Relaxed point defects in Sc3RhZn2 (Cmmm)

Each is one defect in a periodic cell, named by the atoms that it adds and removes. Nearby atoms may have rearranged, and its site needn't be the most stable one. Unless it was free, the lattice is the bulk crystal's, which may come from another functional.

One Zn vacancy (Rh9Sc27Zn17), relaxed in r2SCAN:
53
Lattice="-6.9625 -6.9193 0 6.9625 -6.9193 0 0 0 9.9692" pbc="T T T"
Sc 0 -9.164 0.034
Sc 0 -4.706 -0.001
Sc 0 -13.793 0.053
Sc -4.706 -4.709 0.052
Sc 4.706 -4.709 0.052
Zn -2.366 -9.228 1.662
Zn 2.366 -9.228 1.662
Rh -4.583 -6.97 1.662
Rh 4.583 -6.97 1.662
Rh 0 -6.917 1.662
Zn -2.339 -4.573 1.662
Zn 2.339 -4.573 1.662
Zn 0 -2.342 1.662
Sc 0 -13.793 3.27
Sc 0 -9.164 3.289
Sc -4.652 -9.135 3.333
Sc 4.652 -9.135 3.333
Sc -2.322 -6.912 3.33
Sc 2.322 -6.912 3.33
Sc -4.706 -4.709 3.271
Sc 0 -4.706 3.324
Sc 4.706 -4.709 3.271
Zn 0 -11.488 5.043
Zn -2.31 -9.282 4.976
Zn 2.31 -9.282 4.976
Rh -4.652 -6.909 4.981
Rh 0 -6.943 4.967
Rh 4.652 -6.909 4.981
Zn -2.348 -4.571 4.971
Zn 2.348 -4.571 4.971
Zn 0 -2.319 4.975
Sc -4.638 -9.132 6.646
Sc 0 -9.116 6.646
Sc 4.638 -9.132 6.646
Sc -2.318 -6.92 6.646
Sc 2.318 -6.92 6.646
Sc -4.624 -4.713 6.646
Sc 0 -4.691 6.646
Sc 4.624 -4.713 6.646
Sc 0 -0.012 6.646
Zn 0 -11.488 8.249
Zn -2.31 -9.282 8.317
Zn 2.31 -9.282 8.317
Rh -4.652 -6.909 8.311
Rh 0 -6.943 8.325
Rh 4.652 -6.909 8.311
Zn -2.348 -4.571 8.322
Zn 2.348 -4.571 8.322
Zn 0 -2.319 8.317
Sc -4.652 -9.135 9.959
Sc 4.652 -9.135 9.959
Sc -2.322 -6.912 9.962
Sc 2.322 -6.912 9.962
